Relaxed structures: P63/mmc Os(10-10) on F-43m GaSb(110)

7 cells of Os(10-10) on 3 of GaSb(110), with [0001] along [1-10]; the film is strained by +0.1% and −4.0% in the plane and +1.2% along its normal. The learned potential PET-MAD placed the film on the substrate, for up to three pairs of terminations. DFT then relaxed up to 6 Å on each side of the interface, with the rest of the substrate held and the rest of the film rigid, and the same atoms of each slab alone.

The interface (Ga33Os70Sb33), relaxed in r2SCAN+rVV10:
136
Lattice="4.3202 0 0 0 18.3291 0 0 0 48" pbc="T T F"
Sb 2.155 1.736 6.989
Sb 2.155 7.846 6.989
Sb 2.155 13.956 6.989
Ga 4.313 0.458 7.769
Ga 4.313 6.568 7.769
Ga 4.313 12.678 7.769
Ga 2.165 3.026 9.327
Ga 2.165 9.136 9.327
Ga 2.165 15.246 9.327
Sb 0.003 4.568 9.455
Sb 0.003 10.677 9.455
Sb 0.003 16.787 9.455
Ga 0.003 0.015 11.598
Sb 2.163 1.552 11.562
Ga 0.003 6.124 11.598
Sb 2.163 7.662 11.562
Ga 0.003 12.234 11.598
Sb 2.163 13.772 11.562
Ga 2.16 3.055 13.743
Sb 0 4.582 13.743
Ga 2.16 9.165 13.743
Sb 0 10.692 13.743
Ga 2.16 15.274 13.743
Sb 0 16.802 13.743
Ga 0 0 15.904
Sb 2.16 1.527 15.904
Ga 0 6.11 15.904
Sb 2.16 7.637 15.904
Ga 0 12.219 15.904
Sb 2.16 13.747 15.904
Ga 2.16 3.055 18.064
Sb 0 4.582 18.064
Ga 2.16 9.165 18.064
Sb 0 10.692 18.064
Ga 2.16 15.274 18.064
Sb 0 16.802 18.064
Ga 0 0 20.224
Sb 2.16 1.527 20.224
Ga 0 6.11 20.224
Sb 2.16 7.637 20.224
Ga 0 12.219 20.224
Sb 2.16 13.747 20.224
Ga 2.16 3.055 22.384
Sb 0 4.582 22.384
Ga 2.16 9.165 22.384
Sb 0 10.692 22.384
Ga 2.16 15.274 22.384
Sb 0 16.802 22.384
Ga 0.057 0.09 24.473
Ga 4.282 12.196 24.525
Sb 2.134 13.676 24.468
Sb 2.225 1.575 24.556
Ga 0.038 6.087 24.603
Sb 2.183 7.631 24.593
Ga 2.274 15.268 26.511
Sb 0.115 16.769 26.521
Ga 1.977 9.186 26.744
Sb 4.173 10.739 26.73
Ga 2.28 3.018 26.788
Sb 0.133 4.563 26.818
Sb 1.685 1.405 28.905
Sb 1.689 14.24 28.911
Sb 1.02 7.976 29.067
Ga 0.143 11.822 29.096
Ga 0.026 17.145 29.082
Ga 0.904 5.135 29.293
Os 3.113 7.875 30.747
Os 3.028 0.015 30.779
Os 3.115 2.649 30.806
Os 3.055 5.219 30.779
Os 3.047 10.477 30.83
Os 3.087 13.064 30.788
Os 3.064 15.721 30.771
Os 0.886 1.333 31.555
Os 0.897 3.932 31.593
Os 0.913 6.55 31.598
Os 0.933 9.171 31.578
Os 0.942 11.775 31.583
Os 0.908 14.412 31.561
Os 0.909 17.026 31.574
Os 3.063 1.319 33.124
Os 3.064 3.935 33.136
Os 3.076 6.555 33.117
Os 3.079 9.166 33.132
Os 3.085 11.779 33.143
Os 3.071 14.404 33.135
Os 3.071 17.023 33.137
Os 0.9 0.006 33.912
Os 0.921 2.623 33.928
Os 0.911 5.246 33.922
Os 0.923 7.86 33.919
Os 0.908 10.473 33.942
Os 0.916 13.102 33.917
Os 0.907 15.713 33.926
Os 3.07 0.005 35.52
Os 3.073 2.623 35.525
Os 3.073 5.242 35.52
Os 3.076 7.86 35.521
Os 3.073 10.478 35.528
Os 3.072 13.097 35.525
Os 3.071 15.715 35.524
Os 0.912 1.314 36.339
Os 0.912 3.933 36.339
Os 0.912 6.551 36.339
Os 0.912 9.17 36.339
Os 0.912 11.788 36.339
Os 0.912 14.406 36.339
Os 0.912 17.025 36.339
Os 3.072 1.311 37.939
Os 3.072 3.93 37.939
Os 3.072 6.548 37.939
Os 3.072 9.167 37.939
Os 3.072 11.785 37.939
Os 3.072 14.404 37.939
Os 3.072 17.022 37.939
Os 0.913 0.003 38.738
Os 0.913 2.622 38.738
Os 0.913 5.24 38.738
Os 0.913 7.859 38.738
Os 0.913 10.477 38.738
Os 0.913 13.096 38.738
Os 0.913 15.714 38.738
Os 3.073 0.006 40.308
Os 3.073 2.625 40.308
Os 3.073 5.243 40.308
Os 3.073 7.862 40.308
Os 3.073 10.48 40.308
Os 3.073 13.098 40.308
Os 3.073 15.717 40.308
Os 0.909 1.315 41.002
Os 0.909 3.934 41.002
Os 0.909 6.552 41.002
Os 0.909 9.171 41.002
Os 0.909 11.789 41.002
Os 0.909 14.408 41.002
Os 0.909 17.026 41.002

The strained slab of P63/mmc Os(10-10) alone (Os70), relaxed in r2SCAN+rVV10:
70
Lattice="4.3202 0 0 0 18.3291 0 0 0 24" pbc="T T F"
Os 3.087 2.608 6.896
Os 3.087 5.227 6.896
Os 3.087 7.845 6.896
Os 3.087 10.464 6.896
Os 3.087 13.082 6.896
Os 3.087 15.701 6.896
Os 3.087 18.319 6.896
Os 0.927 1.3 7.601
Os 0.927 3.918 7.601
Os 0.927 6.537 7.601
Os 0.927 9.155 7.601
Os 0.927 11.773 7.601
Os 0.927 14.392 7.601
Os 0.927 17.01 7.601
Os 3.087 1.3 9.2
Os 3.087 3.918 9.2
Os 3.087 6.536 9.2
Os 3.087 9.155 9.2
Os 3.087 11.773 9.2
Os 3.087 14.392 9.2
Os 3.087 17.01 9.2
Os 0.927 2.609 9.997
Os 0.927 5.227 9.997
Os 0.927 7.846 9.997
Os 0.927 10.464 9.997
Os 0.927 13.083 9.997
Os 0.927 15.701 9.997
Os 0.927 18.32 9.997
Os 3.087 2.609 11.588
Os 3.087 5.227 11.588
Os 3.087 7.846 11.588
Os 3.087 10.464 11.588
Os 3.087 13.082 11.588
Os 3.087 15.701 11.588
Os 3.087 18.319 11.588
Os 0.927 1.3 12.403
Os 0.927 3.918 12.403
Os 0.927 6.537 12.403
Os 0.927 9.155 12.403
Os 0.927 11.774 12.403
Os 0.927 14.392 12.403
Os 0.927 17.011 12.403
Os 3.087 1.297 14.003
Os 3.087 3.915 14.003
Os 3.087 6.534 14.003
Os 3.087 9.152 14.003
Os 3.087 11.771 14.003
Os 3.087 14.389 14.003
Os 3.087 17.008 14.003
Os 0.927 2.608 14.802
Os 0.927 5.226 14.802
Os 0.927 7.844 14.802
Os 0.927 10.463 14.802
Os 0.927 13.081 14.802
Os 0.927 15.7 14.802
Os 0.927 18.318 14.802
Os 3.088 2.61 16.372
Os 3.088 5.229 16.372
Os 3.088 7.847 16.372
Os 3.088 10.466 16.372
Os 3.088 13.084 16.372
Os 3.088 15.703 16.372
Os 3.088 18.321 16.372
Os 0.923 1.301 17.066
Os 0.923 3.92 17.066
Os 0.923 6.538 17.066
Os 0.923 9.156 17.066
Os 0.923 11.775 17.066
Os 0.923 14.393 17.066
Os 0.923 17.012 17.066
